Relaxed crystal structures

LiNi2F6 (C2), relaxed in r2SCAN+U:
{"group": "C2", "cell": {"a": 5.124, "b": 8.534, "c": 4.447, "beta": 90.04}, "sites": [["Li", "2a", 0, 0, 0], ["Ni", "2b", 0, 0.3104, 0.5], ["Ni", "2b", 0, 0.6502, 0.5], ["F", "4c", 0.1448, 0.4947, 0.7284], ["F", "4c", 0.1563, 0.8027, 0.7245], ["F", "4c", 0.1738, 0.151, 0.7441]]}

LiNi2F6 (P312), relaxed in r2SCAN+U:
{"group": "P312", "cell": {"a": 5.05, "c": 4.397}, "sites": [["Li", "1a", 0, 0, 0], ["Ni", "1d", "1/3", "2/3", 0.5], ["Ni", "1f", "2/3", "1/3", 0.5], ["F", "6l", 0.0138, 0.3511, 0.7352]]}

LiNiF4 (C2), relaxed in r2SCAN+U:
{"group": "C2", "cell": {"a": 5.005, "b": 8.505, "c": 8.796, "beta": 90.53}, "sites": [["Li", "4c", 0.0003, 0.005, 0.244], ["Li", "2a", 0, 0.6691, 0], ["Ni", "2a", 0, 0.3338, 0], ["Ni", "2b", 0, 0.3184, 0.5], ["Ni", "2b", 0, 0.6568, 0.5], ["F", "4c", 0.1494, 0.5025, 0.6168], ["F", "4c", 0.1551, 0.8096, 0.6155], ["F", "4c", 0.1727, 0.1567, 0.6248], ["F", "4c", 0.1462, 0.4842, 0.1143], ["F", "4c", 0.2063, 0.8326, 0.1134], ["F", "4c", 0.1544, 0.1849, 0.1129]]}

Zn2Ni3F15 (P1), relaxed in r2SCAN+U:
{"group": "P1", "cell": {"a": 4.767, "b": 4.786, "c": 11.492, "alpha": 78.08, "beta": 78.29, "gamma": 60.54}, "sites": [["Zn", "1a", 0, 0, 0], ["Zn", "1a", 0.2039, 0.1917, 0.4004], ["Ni", "1a", 0.4033, 0.403, 0.8008], ["Ni", "1a", 0.6016, 0.5969, 0.1991], ["Ni", "1a", 0.8128, 0.779, 0.6097], ["F", "1a", 0.0602, 0.7058, 0.8955], ["F", "1a", 0.1053, 0.4506, 0.7028], ["F", "1a", 0.129, 0.8388, 0.5172], ["F", "1a", 0.2797, 0.8746, 0.2929], ["F", "1a", 0.3206, 0.647, 0.1063], ["F", "1a", 0.3444, 0.0835, 0.8946], ["F", "1a", 0.4745, 0.7313, 0.7017], ["F", "1a", 0.5307, 0.0886, 0.5156], ["F", "1a", 0.55, 0.2726, 0.2924], ["F", "1a", 0.6484, 0.9226, 0.1084], ["F", "1a", 0.685, 0.3537, 0.8936], ["F", "1a", 0.7521, 0.0728, 0.6995], ["F", "1a", 0.8749, 0.4863, 0.5188], ["F", "1a", 0.8849, 0.5433, 0.2931], ["F", "1a", 0.9229, 0.3196, 0.1063]]}

Be2Ni3F13 (P-1), relaxed in r2SCAN+U:
{"group": "P-1", "cell": {"a": 4.707, "b": 4.757, "c": 10.901, "alpha": 77.47, "beta": 88.64, "gamma": 60.89}, "sites": [["Be", "2i", 0.4426, 0.0846, 0.3554], ["Ni", "1a", 0, 0, 0], ["Ni", "2i", 0.2712, 0.4818, 0.7944], ["F", "1f", 0.5, 0, 0.5], ["F", "2i", 0.009, 0.3875, 0.8936], ["F", "2i", 0.1036, 0.1535, 0.3132], ["F", "2i", 0.2823, 0.2066, 0.6937], ["F", "2i", 0.2826, 0.7405, 0.8989], ["F", "2i", 0.3464, 0.9053, 0.1009], ["F", "2i", 0.4671, 0.4132, 0.3057]]}
